Relaxed structures: I-42d AgAlS2(110) on P42/mnm ZnF2(110)

2 cells of AgAlS2(110) on 4 of ZnF2(110), with [1-11] along [001]; the film is strained by +4.4% and −4.2% in the plane and −0.1% along its normal. The learned potential PET-MAD placed the film on the substrate, for up to three pairs of terminations. DFT then relaxed up to 6 Å on each side of the interface, with the rest of the substrate held and the rest of the film rigid, and the same atoms of each slab alone.

The interface (18 Ag, 18 Al, 96 F, 36 S and 48 Zn atoms), relaxed in r2SCAN+rVV10:
216
Lattice="-6.264 0 0 -3.132 -13.2454 0 0 0 51.2" pbc="T T F"
F -6.263 -6.624 6.831
F -3.131 -6.624 6.831
F -6.263 -0.001 6.831
F -3.131 -0.001 6.831
Zn -7.828 -13.242 7.968
Zn -4.696 -13.242 7.968
F -7.826 -11.156 7.987
F -4.694 -11.156 7.987
F -7.828 -8.704 7.999
F -4.696 -8.704 7.999
Zn -7.828 -6.62 7.968
Zn -4.696 -6.62 7.968
F -4.694 -4.533 7.987
F -1.562 -4.533 7.987
F -4.696 -2.081 7.999
F -1.564 -2.081 7.999
Zn -6.26 -9.931 8.202
Zn -3.128 -9.931 8.202
Zn -6.26 -3.308 8.202
Zn -3.128 -3.308 8.202
F -6.264 -13.237 9.403
F -3.132 -13.237 9.403
F -6.264 -6.614 9.403
F -3.132 -6.614 9.403
F -6.263 -9.938 10.166
F -3.131 -9.938 10.166
F -6.263 -3.315 10.166
F -3.131 -3.315 10.166
F -7.828 -11.937 11.447
F -4.696 -11.937 11.447
F -7.828 -7.932 11.444
F -4.696 -7.932 11.444
Zn -6.263 -6.623 11.399
Zn -3.131 -6.623 11.399
F -4.696 -5.315 11.447
F -1.564 -5.315 11.447
F -4.696 -1.31 11.444
F -1.564 -1.31 11.444
Zn -6.263 0 11.399
Zn -3.131 0 11.399
Zn -7.829 -9.935 11.48
Zn -4.697 -9.935 11.48
Zn -4.697 -3.313 11.48
Zn -1.565 -3.313 11.48
F -6.264 -9.934 12.746
F -3.132 -9.934 12.746
F -6.264 -3.311 12.746
F -3.132 -3.311 12.746
F -6.264 -6.623 13.445
F -3.132 -6.623 13.445
F -3.132 0 13.445
F 0 0 13.445
F -7.83 -11.24 14.751
F -4.698 -11.24 14.751
Zn -6.264 -9.934 14.751
Zn -3.132 -9.934 14.751
F -7.83 -8.628 14.751
F -4.698 -8.628 14.751
Zn -4.698 -6.623 14.751
Zn -1.566 -6.623 14.751
F -4.698 -4.617 14.751
F -1.566 -4.617 14.751
Zn -6.264 -3.311 14.751
Zn -3.132 -3.311 14.751
F -4.698 -2.005 14.751
F -1.566 -2.005 14.751
Zn -4.698 0 14.751
Zn -1.566 0 14.751
F -6.264 -6.623 16.057
F -3.132 -6.623 16.057
F -3.132 0 16.057
F 0 0 16.057
F -6.264 -9.934 16.757
F -3.132 -9.934 16.757
F -6.264 -3.311 16.757
F -3.132 -3.311 16.757
F -7.83 -11.94 18.063
F -4.698 -11.94 18.063
Zn -7.83 -9.934 18.063
Zn -4.698 -9.934 18.063
F -7.83 -7.929 18.063
F -4.698 -7.929 18.063
Zn -6.264 -6.623 18.063
Zn -3.132 -6.623 18.063
F -4.698 -5.317 18.063
F -1.566 -5.317 18.063
Zn -4.698 -3.311 18.063
Zn -1.566 -3.311 18.063
F -4.698 -1.306 18.063
F -1.566 -1.306 18.063
Zn -3.132 0 18.063
Zn 0 0 18.063
F -6.264 -9.934 19.369
F -3.132 -9.934 19.369
F -6.264 -3.311 19.369
F -3.132 -3.311 19.369
F -6.264 -6.623 20.068
F -3.132 -6.623 20.068
F -3.132 0 20.068
F 0 0 20.068
F -4.663 -11.251 21.345
Zn -6.261 -9.951 21.325
F -4.68 -4.598 21.325
Zn -6.263 -3.313 21.329
Zn -7.865 -13.239 21.37
F -7.873 -11.229 21.37
Zn -3.141 -9.926 21.389
F -7.846 -8.633 21.408
F -4.683 -8.638 21.404
Zn -4.667 -6.611 21.353
Zn -1.585 -6.616 21.412
F -1.587 -4.603 21.376
Zn -3.141 -3.311 21.393
F -4.681 -1.996 21.391
F -1.592 -2.003 21.419
Zn -1.547 -0.003 21.416
F -6.306 -13.162 22.625
F -6.216 -6.591 22.607
F -3.154 -6.531 22.716
F -6.253 -0.02 22.799
F -6.234 -10.088 23.275
F -6.217 -3.337 23.279
F -3.175 -10.007 23.493
F -3.195 -3.402 23.494
F -7.835 -7.943 24.3
Zn -7.792 -9.957 24.55
F -1.737 -1.319 24.488
Zn -6.317 -13.188 24.594
F -4.63 -7.899 24.635
Zn -6.236 -6.729 24.573
F -1.402 -5.354 24.57
Zn -1.519 -3.326 24.592
F -4.823 -11.935 24.717
Zn -4.765 -9.924 24.71
Zn -4.76 -3.361 24.701
F -7.88 -11.939 24.826
Zn -3.047 -6.628 24.838
F -4.709 -5.367 24.814
F -4.578 -1.303 24.826
Zn -0.079 -0.148 24.909
F -6.363 -9.401 25.706
F -6.295 -3.003 25.777
F -2.62 -3.703 26.303
F -3.559 -10.287 26.4
S -2.379 -6.868 27.1
S -0.546 -0.206 27.192
Al -4.064 -11.331 27.737
Al -2.767 -4.758 27.71
S -6.284 -11.013 27.874
S -4.943 -4.35 27.858
Ag -6.889 -8.54 28.113
Ag -5.182 -1.899 28.187
Ag -3.303 -8.019 29.249
Ag -1.674 -1.456 29.194
S -1.698 -4.028 29.55
S -3.07 -10.602 29.609
Al -7.261 -11.5 29.795
Al -5.879 -4.879 29.779
S -5.681 -7.155 29.882
S -3.99 -0.527 29.951
S -4.879 -3.854 31.527
S -6.333 -10.464 31.569
Al -6.541 -8.211 31.692
Al -4.969 -1.59 31.692
Ag -4.016 -11.668 31.771
S -2.421 -7.545 31.798
Ag -2.571 -5.028 31.807
S -0.845 -0.93 31.789
Ag -7.276 -11.568 33.643
S -5.529 -7.482 33.562
Ag -5.71 -4.945 33.643
S -3.963 -0.86 33.562
Al -3.406 -8.172 33.743
Al -1.84 -1.55 33.743
S -3.306 -10.437 33.908
S -1.74 -3.814 33.908
S -2.524 -7.125 35.539
S -0.958 -0.502 35.539
Al -4.189 -11.484 35.705
Al -2.623 -4.862 35.705
Ag -6.495 -8.254 35.806
Ag -4.929 -1.632 35.806
S -6.31 -10.791 35.887
S -4.744 -4.168 35.887
S -3.18 -10.794 37.594
S -1.614 -4.171 37.594
Ag -3.361 -8.256 37.676
Ag -1.795 -1.634 37.676
Al -7.321 -11.484 37.776
Al -5.755 -4.861 37.776
S -5.655 -7.125 37.941
S -4.089 -0.502 37.941
S -6.443 -10.446 39.597
S -4.877 -3.823 39.597
Al -6.534 -8.17 39.732
Al -4.968 -1.547 39.732
Ag -4.16 -11.625 39.834
Ag -2.594 -5.002 39.834
S -2.405 -7.52 39.913
S -0.839 -0.898 39.913
S -5.502 -7.401 41.578
S -3.936 -0.778 41.578
Al -3.419 -8.215 41.825
Al -1.853 -1.593 41.825
Ag -7.041 -11.419 41.94
S -3.238 -10.497 41.949
Ag -5.475 -4.796 41.94
S -1.672 -3.874 41.949
Al -4.606 -11.708 43.241
Al -3.04 -5.085 43.241
Ag -6.681 -8.711 43.35
Ag -5.115 -2.088 43.35
S -2.535 -7.217 43.618
S -0.97 -0.594 43.618
S -6.282 -10.898 44.307
S -4.716 -4.276 44.307

The strained slab of I-42d AgAlS2(110) alone (18 Ag, 18 Al and 36 S atoms), relaxed in r2SCAN+rVV10:
72
Lattice="-6.264 0 0 -3.132 -13.2454 0 0 0 30.24" pbc="T T F"
S -2.419 -7.206 6.544
S -0.85 -0.582 6.544
S -6.375 -10.988 7.155
S -4.809 -4.364 7.154
Al -4.43 -11.987 7.544
Ag -6.804 -8.529 7.529
Al -2.864 -5.365 7.543
Ag -5.236 -1.905 7.53
Ag -3.287 -8.109 8.71
Ag -1.723 -1.488 8.707
S -3.23 -10.754 8.954
S -1.664 -4.132 8.953
Al -7.38 -11.516 9.092
Al -5.814 -4.893 9.092
S -5.626 -7.153 9.323
S -4.06 -0.53 9.325
S -6.447 -10.491 10.891
S -4.881 -3.869 10.89
Al -6.556 -8.23 11.076
Al -4.99 -1.608 11.077
Ag -4.15 -11.689 11.219
S -2.439 -7.587 11.195
Ag -2.583 -5.065 11.218
S -0.874 -0.966 11.194
Ag -7.294 -11.608 13.034
S -5.547 -7.523 12.952
Ag -5.728 -4.986 13.034
S -3.981 -0.9 12.952
Al -3.424 -8.213 13.134
Al -1.858 -1.591 13.134
S -3.324 -10.477 13.299
S -1.758 -3.855 13.299
S -2.543 -7.166 14.93
S -0.977 -0.543 14.93
Al -4.207 -11.525 15.096
Al -2.641 -4.902 15.096
Ag -6.513 -8.295 15.196
Ag -4.947 -1.672 15.196
S -6.328 -10.832 15.278
S -4.762 -4.209 15.278
S -3.198 -10.834 16.985
S -1.632 -4.212 16.985
Ag -3.379 -8.297 17.067
Ag -1.813 -1.674 17.067
Al -7.339 -11.525 17.166
Al -5.773 -4.902 17.166
S -5.673 -7.166 17.332
S -4.107 -0.543 17.332
S -6.461 -10.486 18.988
S -4.895 -3.864 18.988
Al -6.552 -8.21 19.123
Al -4.986 -1.588 19.123
Ag -4.179 -11.666 19.225
Ag -2.613 -5.043 19.225
S -2.423 -7.561 19.304
S -0.857 -0.938 19.304
S -5.52 -7.441 20.969
S -3.954 -0.819 20.969
Al -3.437 -8.256 21.216
Al -1.871 -1.633 21.216
Ag -7.059 -11.46 21.331
S -3.256 -10.538 21.34
Ag -5.493 -4.837 21.331
S -1.69 -3.915 21.34
Al -4.625 -11.749 22.632
Al -3.059 -5.126 22.632
Ag -6.7 -8.752 22.741
Ag -5.134 -2.129 22.741
S -2.554 -7.258 23.009
S -0.988 -0.635 23.009
S -6.3 -10.939 23.698
S -4.734 -4.316 23.698
